Relaxed structures: CrMnO2F2

In CrMnO2F2, every Cr atom was replaced by Co, Ni or Zn. Each began in the structure of CrMnO2F2, and the atoms and the lattice relaxed within its symmetry.

CoMnO2F2 (Cmmm), spin-polarized, not the ground state, relaxed in rVV10:
{"group": "Cmmm", "cell": {"a": 6.105, "b": 7.141, "c": 2.982}, "sites": [["Co", "2a", 0, 0, 0], ["F", "4i", 0, 0.3078, 0], ["Mn", "2c", 0, 0.5, 0.5], ["O", "4h", 0.1936, 0, 0.5]]}

NiMnO2F2 (Cmmm), spin-polarized, not the ground state, relaxed in rVV10:
{"group": "Cmmm", "cell": {"a": 6.07, "b": 6.973, "c": 3.048}, "sites": [["F", "4i", 0, 0.3077, 0], ["Mn", "2c", 0, 0.5, 0.5], ["Ni", "2a", 0, 0, 0], ["O", "4h", 0.1982, 0, 0.5]]}

ZnMnO2F2 (Cmmm), spin-polarized, relaxed in rVV10:
{"group": "Cmmm", "cell": {"a": 6.142, "b": 7.153, "c": 3.121}, "sites": [["F", "4i", 0, 0.3228, 0], ["Mn", "2c", 0, 0.5, 0.5], ["O", "4h", 0.2097, 0, 0.5], ["Zn", "2a", 0, 0, 0]]}

CoMnO2F2 (Cmmm), held on the lattice of CrMnO2F2, spin-polarized, relaxed in r2SCAN+rVV10:
{"group": "Cmmm", "cell": {"a": 6.124, "b": 6.708, "c": 3.056}, "sites": [["Co", "2a", 0, 0, 0], ["F", "4i", 0, 0.3053, 0], ["Mn", "2c", 0, 0.5, 0.5], ["O", "4h", 0.1935, 0, 0.5]]}

CoMnO2F2 (Cmmm), held on the lattice of CrMnO2F2, spin-polarized, relaxed in rVV10:
{"group": "Cmmm", "cell": {"a": 6.202, "b": 6.866, "c": 3.082}, "sites": [["Co", "2a", 0, 0, 0], ["F", "4i", 0, 0.3099, 0], ["Mn", "2c", 0, 0.5, 0.5], ["O", "4h", 0.1931, 0, 0.5]]}
